Relaxed structures: Imm2 SrSi6N8(100) on R-3c Fe2O3(10-11)

1 cell of SrSi6N8(100) on 2 of Fe2O3(10-11), with [001] along [1-210]; the film is strained by +3.9% and +3.3% in the plane and −1.6% along its normal. The learned potential PET-MAD placed the film on the substrate, for up to three pairs of terminations. DFT then relaxed up to 6 Å on each side of the interface, with the rest of the substrate held and the rest of the film rigid, and the same atoms of each slab alone.

The interface (44 Fe, 40 N, 66 O, 30 Si and 5 Sr atoms), relaxed in r2SCAN+rVV10:
185
Lattice="4.9925 0 0 0 9.576 0 0 0 56" pbc="T T F"
O 1.427 3.452 6.7
O 3.924 8.24 6.7
Fe 4.925 2.819 7.454
Fe 2.429 7.607 7.454
O 3.701 1.431 7.557
O 1.205 6.219 7.557
Fe 2.179 4.597 7.895
Fe 4.676 9.385 7.895
O 4.015 4.341 8.185
O 1.519 9.129 8.185
O 0.792 2.045 9.005
O 3.288 6.832 9.005
Fe 2.459 1.177 9.102
Fe 4.955 5.965 9.102
O 1.395 4.576 9.659
O 3.891 9.364 9.659
Fe 0.003 3.211 10.24
Fe 2.499 7.999 10.24
O 3.238 2.472 10.431
O 0.742 7.26 10.431
O 1.717 0.174 10.893
O 4.213 4.963 10.893
Fe 2.49 4.228 11.253
Fe 4.987 9.016 11.253
O 1.017 2.842 11.769
O 3.513 7.63 11.769
Fe 2.496 1.468 12.131
Fe 0 6.256 12.131
O 4.225 0.705 12.489
O 1.729 5.493 12.489
O 3.263 3.248 12.962
O 0.767 8.036 12.962
Fe 0 2.485 13.321
Fe 2.496 7.273 13.321
O 1.534 1.105 13.757
O 4.03 5.893 13.757
Fe 2.496 4.512 14.192
Fe 0 9.3 14.192
O 0.767 3.749 14.551
O 3.263 8.537 14.551
O 4.225 1.504 15.023
O 1.729 6.292 15.023
Fe 2.496 0.742 15.382
Fe 0 5.53 15.382
O 3.458 4.149 15.818
O 0.962 8.937 15.818
Fe 0 2.769 16.254
Fe 2.496 7.557 16.254
O 1.729 2.006 16.613
O 4.225 6.794 16.613
O 0.767 4.549 17.085
O 3.263 9.337 17.085
Fe 2.496 3.786 17.444
Fe 0 8.574 17.444
O 4.03 2.406 17.88
O 1.534 7.194 17.88
Fe 2.496 1.026 18.315
Fe 0 5.814 18.315
O 0.767 0.263 18.674
O 3.263 5.051 18.674
O 1.729 2.806 19.147
O 4.225 7.594 19.147
Fe 0 2.043 19.506
Fe 2.496 6.831 19.506
O 3.458 0.663 19.941
O 0.962 5.451 19.941
Fe 2.496 4.071 20.377
Fe 0 8.859 20.377
O 4.225 3.308 20.736
O 1.729 8.096 20.736
O 0.767 1.063 21.208
O 3.263 5.851 21.208
Fe 2.496 0.3 21.567
Fe 0 5.088 21.567
O 1.534 3.708 22.003
O 4.03 8.495 22.003
Fe 0 2.327 22.438
Fe 2.496 7.115 22.438
O 3.263 1.564 22.797
O 0.767 6.352 22.797
O 4.225 4.107 23.27
O 1.729 8.895 23.27
Fe 2.503 3.346 23.615
Fe 0 8.118 23.598
O 0.935 1.94 24.081
O 3.467 6.773 24.063
Fe 2.406 0.603 24.549
Fe 0.001 5.395 24.486
O 1.761 4.665 24.805
O 4.118 9.403 24.847
O 3.232 2.352 25.306
O 0.775 7.227 25.35
Fe 2.478 6.423 25.722
Fe 4.966 1.681 25.755
O 4.113 5.027 26.087
O 1.319 0.203 26.294
Fe 4.784 8.508 26.404
Fe 2.534 3.727 26.472
O 0.835 2.911 26.809
O 3.366 7.543 26.974
O 1.847 5.473 27.375
O 3.823 0.64 27.527
Fe 0.141 4.526 27.694
O 3.461 3.457 28.023
Fe 2.115 0.084 28.061
Fe 2.952 6.58 28.703
Fe 4.097 1.988 28.849
O 4.866 6.083 29.046
O 0.821 1.055 29.247
O 2.175 8.238 29.203
N 0.641 3.676 29.563
Si 0.772 5.257 30.197
Si 1.295 2.278 30.269
N 2.954 1.954 30.427
N 2.423 5.703 30.368
Sr 1.359 8.417 31.555
Si 3.368 5.112 31.7
N 0.059 5.644 31.73
N 0.387 2.15 31.769
Si 3.682 2.686 31.795
N 2.631 5.871 33.099
N 2.844 2.001 33.203
Si 1.095 2.337 33.346
Si 0.921 5.411 33.294
N 3.265 8.671 33.305
Si 3.553 0.619 34.019
N 0.751 3.875 33.965
Si 3.482 7.136 34.007
N 0.286 1.016 34.215
N 0.202 6.717 34.208
Si 1.043 0.291 35.595
N 2.741 0.772 35.593
Sr 3.508 3.846 35.592
N 2.743 6.914 35.602
Si 1.047 7.394 35.596
N 0.26 0.982 37.005
N 0.257 6.712 37.003
Si 3.514 0.581 37.17
N 0.753 3.84 37.215
Si 3.51 7.105 37.181
N 3.249 8.634 37.843
Si 1.018 2.317 37.89
Si 1.013 5.37 37.882
N 2.759 1.921 38.053
N 2.751 5.76 38.052
N 0.247 2.126 39.469
Si 3.543 2.606 39.464
Si 3.539 5.079 39.463
N 0.244 5.56 39.461
Sr 1.011 8.634 39.46
N 2.753 1.924 40.871
N 2.756 5.77 40.873
Si 1.014 2.317 41.049
Si 1.018 5.369 41.038
N 3.25 8.629 41.083
Si 3.509 0.582 41.75
N 0.752 3.846 41.712
Si 3.515 7.105 41.758
N 0.255 0.972 41.92
N 0.262 6.709 41.921
Si 1.043 0.291 43.331
N 2.741 0.772 43.329
Sr 3.508 3.846 43.328
N 2.743 6.914 43.338
Si 1.047 7.394 43.331
N 0.259 0.964 44.743
N 0.261 6.722 44.744
Si 3.504 0.605 44.907
Si 3.506 7.08 44.913
N 0.714 3.841 45.044
Si 1.011 2.295 45.644
Si 1.011 5.388 45.644
N 3.298 8.631 45.607
N 2.75 1.927 45.773
N 2.75 5.759 45.776
Sr 0.927 8.627 46.832
N 0.201 1.996 47.227
N 0.203 5.693 47.226
Si 3.499 2.564 47.286
Si 3.501 5.129 47.29
N 2.65 1.833 48.555
Si 1.173 2.528 48.569
Si 1.178 5.158 48.566
N 2.652 5.857 48.561
N 0.556 3.845 49.324

The strained slab of Imm2 SrSi6N8(100) alone (40 N, 30 Si and 5 Sr atoms), relaxed in r2SCAN+rVV10:
75
Lattice="4.9925 0 0 0 9.576 0 0 0 33.6" pbc="T T F"
N 0.579 3.86 6.903
N 2.646 1.858 7.714
Si 1.17 2.556 7.693
Si 1.17 5.163 7.696
N 2.645 5.864 7.721
N 0.195 2.044 9.044
Si 3.492 2.599 8.975
Si 3.49 5.117 8.979
N 0.194 5.672 9.048
Sr 0.964 8.638 9.397
N 2.742 1.949 10.494
N 2.743 5.763 10.502
Si 1.003 2.315 10.622
Si 1.004 5.396 10.625
N 3.277 8.643 10.657
N 0.708 3.855 11.249
Si 3.496 0.621 11.344
Si 3.497 7.091 11.35
N 0.251 0.972 11.516
N 0.253 6.739 11.52
Si 1.035 0.306 12.931
N 2.733 0.787 12.929
Sr 3.5 3.861 12.929
N 2.735 6.928 12.938
Si 1.039 7.408 12.932
N 0.252 0.996 14.341
N 0.249 6.726 14.34
Si 3.506 0.596 14.506
Si 3.503 7.119 14.517
N 0.746 3.855 14.551
Si 1.01 2.332 15.226
Si 1.005 5.385 15.218
N 3.241 8.648 15.18
N 2.751 1.936 15.389
N 2.744 5.775 15.389
N 0.239 2.14 16.806
Si 3.535 2.62 16.8
Si 3.531 5.094 16.799
N 0.236 5.575 16.797
Sr 1.003 8.649 16.797
N 2.745 1.938 18.208
N 2.748 5.784 18.209
Si 1.006 2.332 18.385
Si 1.01 5.384 18.374
N 3.242 8.643 18.419
N 0.745 3.86 19.048
Si 3.501 0.597 19.086
Si 3.507 7.12 19.094
N 0.247 0.987 19.257
N 0.255 6.724 19.257
Si 1.035 0.306 20.667
N 2.733 0.787 20.665
Sr 3.5 3.861 20.665
N 2.735 6.928 20.674
Si 1.039 7.408 20.668
N 0.251 0.978 22.079
N 0.253 6.737 22.081
Si 3.496 0.62 22.244
Si 3.498 7.095 22.249
N 0.706 3.856 22.38
N 3.29 8.645 22.943
Si 1.003 2.309 22.98
Si 1.003 5.402 22.98
N 2.742 1.941 23.11
N 2.742 5.774 23.112
Sr 0.919 8.641 24.169
N 0.193 2.01 24.564
Si 3.491 2.578 24.622
Si 3.493 5.143 24.626
N 0.195 5.707 24.563
N 2.642 1.847 25.892
Si 1.165 2.542 25.905
Si 1.17 5.172 25.902
N 2.644 5.871 25.897
N 0.548 3.86 26.66
